Relaxed structures from a DFT study of these cases, among others:
- the reaction Al* + F* + H2(g) → AlH* + HF(g) at a top Al atom (originally bonded to 4 F and 2 O) on amorphous AlOF
- the reaction AlH* + 2 F* → Al vacancy + AlHF2(g) at a top Al atom (originally bonded to 4 F and 2 O) on amorphous AlOF
- the reaction Al* + 3 F* → Al vacancy + AlF3(g) at a top Al atom (originally bonded to 4 F and 2 O) on amorphous AlOF
- the reaction Al* + 3 F* + H2(g) → Al vacancy + AlHF2(g) + HF(g) at a top Al atom (originally bonded to 4 F and 2 O) on amorphous AlOF
- the vacancy left by removing a top Al atom (originally bonded to 4 F and 2 O) and 3 F on amorphous AlOF
- gaseous AlHF2
- the reaction Al* + F* + SiH4(g) → AlH* + SiH3F(g) at a top Al atom (originally bonded to 4 F and 2 O) on amorphous AlOF
- the reaction Al* + 3 F* + SiH4(g) → Al vacancy + AlHF2(g) + SiH3F(g) at a top Al atom (originally bonded to 4 F and 2 O) on amorphous AlOF

They can include metastable forms and reference structures, such as a clean host or a free molecule. Learned potentials proposed many of the starting structures, and made any amorphous part.

A slab (Al36F35HO36), relaxed in r2SCAN+rVV10 with the first 50 atoms held:
108
Lattice="11.8 0 0 0 11.8 0 0 0 30" pbc="T T F"
F 10.697 7.894 6
F 9.956 0.698 6.312
F 0.081 10.541 6.388
F 7.578 2.884 6.626
F 10.168 3.12 6.922
Al 11.182 9.065 7.038
F 0.736 4.896 7.112
F 4.406 11.67 7.09
F 0.494 1.266 7.216
F 5.581 4.692 7.21
Al 8.903 1.732 7.39
Al 10.992 11.716 7.613
F 3.149 5.864 7.743
O 7.801 0.434 7.751
O 10.007 10.14 7.834
Al 11.315 3.894 7.93
F 7.989 8.231 7.868
F 2.638 10.022 7.952
Al 6.657 3.512 8.078
O 0.449 8.503 8.326
O 5.63 2.116 8.474
Al 1.987 4.706 8.517
Al 3.735 11.307 8.586
O 10.121 1.186 8.706
Al 4.669 5.369 8.722
Al 6.506 0.613 8.793
F 8.25 3.054 8.789
O 0.904 3.211 8.783
F 10.396 4.955 8.819
Al 1.187 1.349 8.881
O 0.516 11.398 8.9
O 2.969 1.115 9.017
O 3.532 3.892 8.958
O 5.281 7.063 9.12
Al 8.951 9.459 9.069
Al 6.886 7.761 9.151
Al 1.305 9.852 9.228
F 1.041 6.029 9.378
O 5.343 11.234 9.398
Al 4.187 2.355 9.492
O 6.14 4.533 9.494
Al 11.675 7.544 9.806
O 9.956 8.141 9.762
O 7.263 9.385 9.835
O 7.86 6.577 10.014
F 2.766 10.49 10.148
Al 9.255 0.782 10.188
F 3.42 5.972 10.242
F 9.342 10.8 10.253
O 7.462 0.971 10.381
F 0.795 1.452 10.613
O 0.757 8.883 10.707
Al 5.929 10.291 10.814
Al 7.003 5.25 10.908
Al 4.443 7.226 10.89
O 4.893 8.91 11.004
O 4.958 2.032 11.076
O 11.013 6.386 11.144
Al 9.285 7.037 11.055
Al 6.709 2.127 11.524
F 2.425 3.42 11.52
O 10.037 1.217 11.626
O 7.465 3.692 11.744
O 5.583 6.069 11.684
F 11.78 3.511 11.773
O 4.716 11.152 11.997
F 2.651 1.082 12.173
Al 1.128 2.16 12.167
O 3.231 7.788 12.229
Al 11.666 5.211 12.259
O 8.264 5.934 12.307
Al 3.755 9.602 12.288
O 9.193 8.198 12.421
Al 0.661 9.348 12.389
F 6.947 9.924 12.401
Al 4.527 1.043 12.606
O 2.119 10.247 12.841
Al 10.599 0.228 12.883
O 1.473 5.422 12.914
O 10.991 10.228 12.875
O 6.378 1.249 13.052
Al 2.856 4.148 13.115
O 0.446 0.836 13.205
F 4.111 2.88 13.348
Al 8.325 4.423 13.329
F 10.374 4.855 13.313
F 0.712 7.861 13.257
Al 9.303 9.718 13.327
Al 5.452 6.003 13.429
Al 2.409 6.854 13.488
O 8.986 11.489 13.612
F 1.65 2.99 13.744
O 3.794 5.531 13.691
Al 8.191 7.263 13.656
Al 1.913 11.719 13.841
O 6.369 7.446 13.862
F 4.694 9.367 13.869
F 6.524 4.745 13.965
Al 6.459 9.244 14.035
H 8.692 3.1 14.097
F 3.612 0.448 14.15
Al 7.485 0.497 14.213
O 8.199 8.937 14.489
F 8.628 5.972 14.719
F 6.499 10.889 14.732
F 2.521 7.475 15.022
F 1.397 11.281 15.345
F 7.746 1.277 15.63

A slab (Al36F35HO36), relaxed in r2SCAN+rVV10 with the first 50 atoms held:
108
Lattice="11.8 0 0 0 11.8 0 0 0 30" pbc="T T F"
F 10.697 7.894 6
F 9.956 0.698 6.312
F 0.081 10.541 6.388
F 7.578 2.884 6.626
F 10.168 3.12 6.922
Al 11.182 9.065 7.038
F 0.736 4.896 7.112
F 4.406 11.67 7.09
F 0.494 1.266 7.216
F 5.581 4.692 7.21
Al 8.903 1.732 7.39
Al 10.992 11.716 7.613
F 3.149 5.864 7.743
O 7.801 0.434 7.751
O 10.007 10.14 7.834
Al 11.315 3.894 7.93
F 7.989 8.231 7.868
F 2.638 10.022 7.952
Al 6.657 3.512 8.078
O 0.449 8.503 8.326
O 5.63 2.116 8.474
Al 1.987 4.706 8.517
Al 3.735 11.307 8.586
O 10.121 1.186 8.706
Al 4.669 5.369 8.722
Al 6.506 0.613 8.793
F 8.25 3.054 8.789
O 0.904 3.211 8.783
F 10.396 4.955 8.819
Al 1.187 1.349 8.881
O 0.516 11.398 8.9
O 2.969 1.115 9.017
O 3.532 3.892 8.958
O 5.281 7.063 9.12
Al 8.951 9.459 9.069
Al 6.886 7.761 9.151
Al 1.305 9.852 9.228
F 1.041 6.029 9.378
O 5.343 11.234 9.398
Al 4.187 2.355 9.492
O 6.14 4.533 9.494
Al 11.675 7.544 9.806
O 9.956 8.141 9.762
O 7.263 9.385 9.835
O 7.86 6.577 10.014
F 2.766 10.49 10.148
Al 9.255 0.782 10.188
F 3.42 5.972 10.242
F 9.342 10.8 10.253
O 7.462 0.971 10.381
F 0.794 1.443 10.611
O 0.748 8.885 10.707
Al 5.928 10.288 10.817
Al 6.995 5.258 10.901
Al 4.44 7.223 10.901
O 4.891 8.907 11.007
O 4.965 2.035 11.078
Al 9.281 7.048 11.054
O 11.005 6.379 11.152
Al 6.715 2.124 11.536
F 2.432 3.426 11.519
O 10.035 1.216 11.628
O 7.475 3.701 11.746
O 5.584 6.066 11.683
F 11.798 3.495 11.751
O 4.719 11.148 12.003
F 2.664 1.085 12.152
Al 1.145 2.142 12.162
Al 11.653 5.182 12.243
O 3.21 7.789 12.217
O 8.261 5.948 12.288
Al 3.749 9.598 12.288
O 9.199 8.196 12.435
Al 0.65 9.348 12.391
F 6.956 9.902 12.395
Al 4.528 1.041 12.609
O 2.112 10.244 12.843
Al 10.592 0.235 12.895
O 1.445 5.411 12.932
O 10.98 10.232 12.881
O 6.374 1.258 13.066
Al 2.853 4.142 13.117
O 0.451 0.83 13.205
F 10.294 4.727 13.224
Al 8.361 4.432 13.268
F 0.7 7.86 13.257
Al 9.292 9.725 13.344
F 4.109 2.874 13.355
Al 5.492 5.94 13.438
Al 2.407 6.847 13.48
O 8.986 11.503 13.642
F 1.649 2.979 13.74
O 3.795 5.527 13.666
Al 8.179 7.252 13.655
H 6.523 4.754 13.922
O 6.369 7.428 13.866
F 4.687 9.349 13.864
Al 1.899 11.701 13.859
F 8.581 2.954 14.042
Al 6.454 9.237 14.033
F 3.589 0.446 14.151
Al 7.492 0.543 14.252
O 8.196 8.918 14.5
F 8.605 5.875 14.666
F 6.498 10.884 14.695
F 2.507 7.454 15.02
F 1.372 11.257 15.357
F 7.644 1.164 15.762

A slab (Al36F35HO36), relaxed in r2SCAN+rVV10 with the first 50 atoms held:
108
Lattice="11.8 0 0 0 11.8 0 0 0 30" pbc="T T F"
F 10.697 7.894 6
F 9.956 0.698 6.312
F 0.081 10.541 6.388
F 7.578 2.884 6.626
F 10.168 3.12 6.922
Al 11.182 9.065 7.038
F 0.736 4.896 7.112
F 4.406 11.67 7.09
F 0.494 1.266 7.216
F 5.581 4.692 7.21
Al 8.903 1.732 7.39
Al 10.992 11.716 7.613
F 3.149 5.864 7.743
O 7.801 0.434 7.751
O 10.007 10.14 7.834
Al 11.315 3.894 7.93
F 7.989 8.231 7.868
F 2.638 10.022 7.952
Al 6.657 3.512 8.078
O 0.449 8.503 8.326
O 5.63 2.116 8.474
Al 1.987 4.706 8.517
Al 3.735 11.307 8.586
O 10.121 1.186 8.706
Al 4.669 5.369 8.722
Al 6.506 0.613 8.793
F 8.25 3.054 8.789
O 0.904 3.211 8.783
F 10.396 4.955 8.819
Al 1.187 1.349 8.881
O 0.516 11.398 8.9
O 2.969 1.115 9.017
O 3.532 3.892 8.958
O 5.281 7.063 9.12
Al 8.951 9.459 9.069
Al 6.886 7.761 9.151
Al 1.305 9.852 9.228
F 1.041 6.029 9.378
O 5.343 11.234 9.398
Al 4.187 2.355 9.492
O 6.14 4.533 9.494
Al 11.675 7.544 9.806
O 9.956 8.141 9.762
O 7.263 9.385 9.835
O 7.86 6.577 10.014
F 2.766 10.49 10.148
Al 9.255 0.782 10.188
F 3.42 5.972 10.242
F 9.342 10.8 10.253
O 7.462 0.971 10.381
F 0.753 1.437 10.601
O 0.773 8.87 10.709
Al 5.94 10.302 10.807
Al 7.011 5.245 10.917
Al 4.469 7.207 10.928
O 4.95 2.032 11.063
O 11.009 6.375 11.145
Al 9.282 7.031 11.056
O 5.009 8.87 11.132
Al 6.694 2.151 11.493
F 2.42 3.399 11.507
O 10.011 1.141 11.666
O 7.492 3.677 11.73
O 5.583 6.027 11.716
F 11.783 3.466 11.778
F 2.668 1.064 12.076
O 4.73 11.128 12.052
Al 1.141 2.104 12.157
Al 11.66 5.174 12.239
F 7.197 10.499 12.17
O 8.244 5.915 12.299
O 3.266 7.752 12.271
O 9.157 8.176 12.432
Al 0.73 9.291 12.402
Al 3.87 9.538 12.442
Al 4.471 1.044 12.575
Al 10.631 0.136 12.885
O 1.464 5.377 12.909
O 11.05 10.138 12.935
O 2.177 10.18 12.908
O 6.362 1.244 13.012
Al 2.836 4.104 13.108
O 0.476 0.761 13.19
F 0.731 7.793 13.245
F 4.102 2.831 13.331
Al 8.339 4.407 13.349
F 10.352 4.802 13.273
Al 9.377 9.599 13.439
Al 5.443 5.919 13.468
Al 2.414 6.799 13.502
Al 7.328 11.695 13.485
Al 8.123 7.229 13.644
F 1.648 2.929 13.733
O 3.778 5.464 13.708
O 9.055 11.383 13.672
F 6.512 4.637 13.949
Al 1.885 11.629 13.909
O 6.348 7.313 14.002
F 4.776 9.305 13.984
F 3.536 0.459 14.144
H 8.671 3.083 14.146
O 8.191 8.854 14.541
F 8.628 5.91 14.679
F 6.548 10.825 14.74
Al 6.359 8.929 14.871
F 2.496 7.419 15.036
F 1.321 11.219 15.399
F 5.963 8.78 16.454

A slab (Al36F35HO36), relaxed in r2SCAN+rVV10 with the first 50 atoms held:
108
Lattice="11.8 0 0 0 11.8 0 0 0 30" pbc="T T F"
F 10.697 7.894 6
F 9.956 0.698 6.312
F 0.081 10.541 6.388
F 7.578 2.884 6.626
F 10.168 3.12 6.922
Al 11.182 9.065 7.038
F 0.736 4.896 7.112
F 4.406 11.67 7.09
F 0.494 1.266 7.216
F 5.581 4.692 7.21
Al 8.903 1.732 7.39
Al 10.992 11.716 7.613
F 3.149 5.864 7.743
O 7.801 0.434 7.751
O 10.007 10.14 7.834
Al 11.315 3.894 7.93
F 7.989 8.231 7.868
F 2.638 10.022 7.952
Al 6.657 3.512 8.078
O 0.449 8.503 8.326
O 5.63 2.116 8.474
Al 1.987 4.706 8.517
Al 3.735 11.307 8.586
O 10.121 1.186 8.706
Al 4.669 5.369 8.722
Al 6.506 0.613 8.793
F 8.25 3.054 8.789
O 0.904 3.211 8.783
F 10.396 4.955 8.819
Al 1.187 1.349 8.881
O 0.516 11.398 8.9
O 2.969 1.115 9.017
O 3.532 3.892 8.958
O 5.281 7.063 9.12
Al 8.951 9.459 9.069
Al 6.886 7.761 9.151
Al 1.305 9.852 9.228
F 1.041 6.029 9.378
O 5.343 11.234 9.398
Al 4.187 2.355 9.492
O 6.14 4.533 9.494
Al 11.675 7.544 9.806
O 9.956 8.141 9.762
O 7.263 9.385 9.835
O 7.86 6.577 10.014
F 2.766 10.49 10.148
Al 9.255 0.782 10.188
F 3.42 5.972 10.242
F 9.342 10.8 10.253
O 7.462 0.971 10.381
F 0.753 1.437 10.602
O 0.773 8.87 10.709
Al 5.94 10.302 10.807
Al 7.011 5.245 10.917
Al 4.469 7.207 10.928
O 4.95 2.032 11.063
O 11.009 6.375 11.144
Al 9.281 7.031 11.056
O 5.01 8.87 11.133
Al 6.694 2.151 11.493
F 2.42 3.398 11.507
O 10.011 1.141 11.666
O 7.491 3.677 11.73
O 5.583 6.027 11.717
F 11.782 3.466 11.778
F 2.667 1.064 12.079
O 4.73 11.128 12.052
Al 1.141 2.105 12.157
Al 11.66 5.174 12.239
F 7.198 10.499 12.171
O 8.244 5.915 12.298
O 3.267 7.752 12.271
O 9.157 8.177 12.432
Al 0.731 9.292 12.402
Al 3.87 9.538 12.442
Al 4.472 1.044 12.576
Al 10.631 0.136 12.886
O 1.463 5.377 12.909
O 11.05 10.138 12.936
O 2.177 10.18 12.908
O 6.362 1.244 13.012
Al 2.836 4.105 13.108
O 0.476 0.761 13.19
F 0.731 7.793 13.244
F 4.102 2.832 13.331
Al 8.338 4.407 13.349
F 10.352 4.802 13.273
Al 9.377 9.599 13.439
Al 5.443 5.919 13.468
Al 2.413 6.799 13.502
Al 7.328 11.695 13.485
Al 8.123 7.23 13.644
F 1.648 2.929 13.733
O 3.777 5.464 13.708
O 9.055 11.383 13.673
F 6.512 4.637 13.949
Al 1.887 11.631 13.907
O 6.348 7.313 14.002
F 4.776 9.305 13.984
F 3.539 0.459 14.143
H 8.671 3.083 14.146
O 8.191 8.854 14.541
F 8.627 5.909 14.679
F 6.548 10.826 14.741
Al 6.359 8.929 14.872
F 2.495 7.419 15.036
F 1.325 11.222 15.399
F 5.963 8.779 16.454

A slab (Al36F35HO36), relaxed in r2SCAN+rVV10 with the first 50 atoms held:
108
Lattice="11.8 0 0 0 11.8 0 0 0 30" pbc="T T F"
F 10.697 7.894 6
F 9.956 0.698 6.312
F 0.081 10.541 6.388
F 7.578 2.884 6.626
F 10.168 3.12 6.922
Al 11.182 9.065 7.038
F 0.736 4.896 7.112
F 4.406 11.67 7.09
F 0.494 1.266 7.216
F 5.581 4.692 7.21
Al 8.903 1.732 7.39
Al 10.992 11.716 7.613
F 3.149 5.864 7.743
O 7.801 0.434 7.751
O 10.007 10.14 7.834
Al 11.315 3.894 7.93
F 7.989 8.231 7.868
F 2.638 10.022 7.952
Al 6.657 3.512 8.078
O 0.449 8.503 8.326
O 5.63 2.116 8.474
Al 1.987 4.706 8.517
Al 3.735 11.307 8.586
O 10.121 1.186 8.706
Al 4.669 5.369 8.722
Al 6.506 0.613 8.793
F 8.25 3.054 8.789
O 0.904 3.211 8.783
F 10.396 4.955 8.819
Al 1.187 1.349 8.881
O 0.516 11.398 8.9
O 2.969 1.115 9.017
O 3.532 3.892 8.958
O 5.281 7.063 9.12
Al 8.951 9.459 9.069
Al 6.886 7.761 9.151
Al 1.305 9.852 9.228
F 1.041 6.029 9.378
O 5.343 11.234 9.398
Al 4.187 2.355 9.492
O 6.14 4.533 9.494
Al 11.675 7.544 9.806
O 9.956 8.141 9.762
O 7.263 9.385 9.835
O 7.86 6.577 10.014
F 2.766 10.49 10.148
Al 9.255 0.782 10.188
F 3.42 5.972 10.242
F 9.342 10.8 10.253
O 7.462 0.971 10.381
F 0.75 1.431 10.599
O 0.768 8.87 10.709
Al 5.939 10.301 10.812
Al 7.003 5.251 10.912
Al 4.468 7.203 10.938
O 4.954 2.036 11.063
Al 9.279 7.038 11.052
O 5.015 8.864 11.14
O 11.003 6.369 11.151
Al 6.696 2.148 11.502
F 2.423 3.4 11.506
O 10.007 1.139 11.669
O 7.495 3.683 11.744
O 5.583 6.022 11.716
F 11.793 3.454 11.762
F 2.672 1.064 12.063
O 4.722 11.124 12.051
Al 1.148 2.091 12.154
Al 11.648 5.153 12.231
F 7.196 10.51 12.174
O 8.24 5.928 12.282
O 3.249 7.755 12.259
O 9.156 8.174 12.437
Al 0.727 9.286 12.404
Al 3.865 9.533 12.441
Al 4.468 1.039 12.573
Al 10.626 0.135 12.892
O 1.442 5.367 12.924
O 11.048 10.134 12.941
O 2.173 10.176 12.912
O 6.351 1.238 13.012
Al 2.833 4.098 13.108
O 0.477 0.753 13.189
F 10.286 4.704 13.202
F 0.723 7.788 13.245
F 4.099 2.824 13.334
Al 8.356 4.425 13.303
Al 9.376 9.594 13.449
Al 5.484 5.85 13.476
Al 2.417 6.79 13.496
Al 7.331 11.704 13.499
Al 8.111 7.223 13.64
F 1.646 2.919 13.729
O 3.781 5.459 13.685
O 9.055 11.376 13.682
H 6.51 4.648 13.908
Al 1.877 11.618 13.919
O 6.345 7.291 14.006
F 4.773 9.293 13.981
F 3.524 0.456 14.141
F 8.556 3.009 14.167
O 8.191 8.834 14.549
F 8.61 5.847 14.643
F 6.549 10.811 14.739
Al 6.351 8.912 14.87
F 2.491 7.406 15.032
F 1.311 11.21 15.408
F 5.957 8.768 16.453
